Relaxed surfaces of NaSe (P63/mmc)

Miller indices refer to the conventional cell with roughly a = 4.7 Å, c = 10.5 Å. A slab's termination, or an adsorbate's site, needn't be the most stable one. Unless it was free, the lattice is the bulk crystal's, which may come from another functional.

A (10-10) slab (12 Na and 12 Se atoms), relaxed in r2SCAN:
24
Lattice="4.6568 0 0 0 10.761 0 0 0 28.2631" pbc="T T F"
Na 2.328 2.69 7.75
Se 0 1.456 8.872
Se 0 3.925 8.872
Na 2.328 0.011 10.258
Na 2.328 5.369 10.258
Se 0 6.858 11.324
Se 0 9.284 11.324
Na 0 2.69 11.55
Na 2.328 8.071 12.684
Se 2.328 1.47 12.886
Se 2.328 3.91 12.886
Na 0 0 14.132
Na 0 5.38 14.132
Se 2.328 6.851 15.377
Se 2.328 9.291 15.377
Na 2.328 2.69 15.579
Na 0 8.071 16.713
Se 0 1.477 16.939
Se 0 3.903 16.939
Na 2.328 5.392 18.005
Na 2.328 10.75 18.005
Se 0 6.836 19.391
Se 0 9.305 19.391
Na 2.328 8.071 20.514

A (0001) slab (8 Na and 8 Se atoms), relaxed in r2SCAN:
16
Lattice="4.6568 0 0 0 8.0658 0 0 0 25.581" pbc="T T F"
Na 0 8.052 8.084
Se 2.328 1.417 8.813
Se 0 5.399 8.937
Na 0 2.802 10.031
Na 2.328 6.597 10.14
Se 2.328 1.287 11.244
Se 0 5.402 11.383
Na 0 0.02 12.787
Na 2.328 4.013 12.794
Se 2.328 6.697 14.198
Se 0 2.746 14.336
Na 0 5.502 15.441
Na 2.328 1.231 15.55
Se 2.328 6.699 16.643
Se 0 2.616 16.768
Na 2.328 4.047 17.497

A (10-11) slab (24 Na and 24 Se atoms), relaxed in r2SCAN:
48
Lattice="9.3136 0 0 2.3284 11.4919 0 0 0 26.1493" pbc="T T F"
Na 9.324 5.333 7.826
Na 2.378 1.749 7.884
Na 6.924 1.765 7.902
Se 9.314 0.298 8.532
Se 4.646 0.205 8.654
Se 9.313 2.679 9.193
Se 2.341 5.929 9.208
Se 6.979 5.905 9.184
Se 4.644 2.594 9.304
Na 9.318 9.979 9.45
Na 4.653 9.923 9.477
Se 7.026 8.208 9.943
Se 2.29 8.219 9.998
Na 4.669 6.555 10.763
Na 9.304 6.607 10.919
Na 2.341 3.662 11.166
Na 6.971 3.667 11.154
Na 4.643 0.628 11.54
Na 9.329 0.637 11.47
Se 4.639 10.505 12.43
Se 9.332 10.531 12.359
Se 4.675 4.49 12.982
Se 9.293 4.47 13.023
Se 7.006 1.361 13.127
Na 2.325 8.659 13.098
Na 6.989 8.664 13.052
Se 2.31 1.34 13.167
Se 4.674 6.818 13.719
Se 9.295 6.792 13.791
Na 2.342 5.202 14.609
Na 6.97 5.194 14.679
Na 4.644 2.169 14.983
Na 9.328 2.164 14.996
Na 9.324 10.715 15.231
Na 4.644 10.768 15.386
Se 2.288 9.114 16.206
Se 7.024 9.103 16.152
Na 9.309 7.343 16.699
Na 4.66 7.399 16.672
Se 2.341 3.237 16.845
Se 6.973 11.394 16.942
Se 6.986 3.151 16.956
Se 2.335 11.417 16.965
Se 2.339 5.626 17.495
Se 6.985 5.533 17.617
Na 9.374 4.066 18.248
Na 6.975 0.498 18.323
Na 4.607 4.081 18.265

A (21-30) slab (28 Na and 28 Se atoms), relaxed in r2SCAN:
56
Lattice="10.761 0 0 0 12.3208 0 0 0 25.9982" pbc="T T F"
Na 2.69 9.529 7.633
Se 1.473 6.978 7.967
Se 3.908 6.978 7.967
Na 5.52 4.63 8.616
Na 10.622 4.63 8.616
Se 6.849 2.046 8.925
Se 9.292 2.046 8.925
Na 2.69 1.534 9.06
Na 8.071 11.857 9.413
Se 1.461 11.331 9.57
Se 3.92 11.331 9.57
Na 0.154 8.681 10.045
Na 5.227 8.681 10.045
Na 2.69 6.111 10.467
Se 6.86 6.316 10.543
Se 9.282 6.316 10.543
Se 1.462 3.43 10.864
Se 3.918 3.43 10.864
Na 8.071 3.673 10.988
Na 5.454 0.931 11.435
Na 10.688 0.931 11.435
Se 6.845 10.611 11.77
Se 9.296 10.611 11.77
Na 2.69 10.547 12.128
Se 1.472 7.863 12.534
Se 3.908 7.863 12.534
Na 8.071 8.02 12.564
Na 0 5.28 12.999
Na 5.38 5.28 12.999
Na 2.69 2.541 13.434
Se 6.853 2.697 13.464
Se 9.289 2.697 13.464
Na 8.071 0.013 13.87
Se 1.465 12.27 14.228
Se 3.916 12.27 14.228
Na 0.073 9.63 14.564
Na 5.307 9.63 14.564
Na 2.69 6.887 15.01
Se 6.843 7.131 15.135
Se 9.299 7.131 15.135
Se 1.479 4.245 15.455
Se 3.901 4.245 15.455
Na 8.071 4.45 15.531
Na 5.534 1.879 15.953
Na 10.607 1.879 15.953
Se 6.841 11.551 16.429
Se 9.3 11.551 16.429
Na 2.69 11.025 16.585
Na 8.071 9.027 16.938
Se 1.469 8.515 17.074
Se 3.912 8.515 17.074
Na 0.139 5.931 17.383
Na 5.241 5.931 17.383
Se 6.853 3.583 18.031
Se 9.288 3.583 18.031
Na 8.071 1.032 18.366
